Relaxed crystal structures

YbCo4P12 (Im-3), relaxed in r2SCAN:
{"group": "Im-3", "cell": {"a": 7.757}, "sites": [["Yb", "2a", 0, 0, 0], ["Co", "8c", 0.25, 0.25, 0.25], ["P", "24g", 0, 0.1474, 0.3526]]}

Co2As3P3 (R-3), relaxed in r2SCAN:
{"group": "R-3", "cell": {"a": 11.209, "c": 6.93}, "sites": [["Co", "3b", 0, 0, 0.5], ["Co", "9d", 0.5, 0, 0.5], ["P", "18f", 0.1652, 0.177, 0.3295], ["As", "18f", 0.068, 0.2793, 0.1355]]}
